Relaxed structures from a DFT study of the gas-phase addition MoO2Cl2 + BH3 → MoH(O)(BH2O)Cl2

They can include metastable forms and fragments. Learned potentials proposed many of the starting structures.

A free molecule (1 B, 2 Cl, 3 H, 1 Mo and 2 O atoms, singlet), relaxed in ωB97X-D3(BJ):
9
pbc="F F F"
Mo -0.662 0.684 -0.642
B 1.034 -1.505 0.828
H 2.151 -1.067 0.812
H 0.714 -2.504 1.408
O 0.08 -0.833 0.141
Cl -2.766 0.501 0.169
Cl 1.315 1.799 -0.35
H -1.031 2.211 -0.095
O -0.835 0.714 -2.272

An intermediate (1 B, 2 Cl, 3 H, 1 Mo and 2 O atoms, singlet), relaxed in ωB97X-D3(BJ):
9
pbc="F F F"
Mo 0.349 0.69 -0.605
Cl -1.066 2.282 0.206
Cl -0.222 0.981 -2.757
O 1.84 1.307 -0.323
O 0.549 -1.094 -0.524
B -0.217 -1.216 0.728
H 0.428 -1.584 1.67
H -1.378 -1.505 0.599
H -0.283 0.139 1.005

An intermediate (1 B, 2 Cl, 3 H, 1 Mo and 2 O atoms, singlet), relaxed in ωB97X-D3(BJ):
9
pbc="F F F"
Mo -0.617 0.468 -0.831
Cl 0.003 2.543 -0.308
Cl -2.552 -0.203 0.047
O -0.933 0.554 -2.447
O 0.652 -0.706 -0.757
B 0.877 -0.709 0.833
H 0.018 0.139 1.193
H 1.982 -0.286 1.037
H 0.57 -1.799 1.233
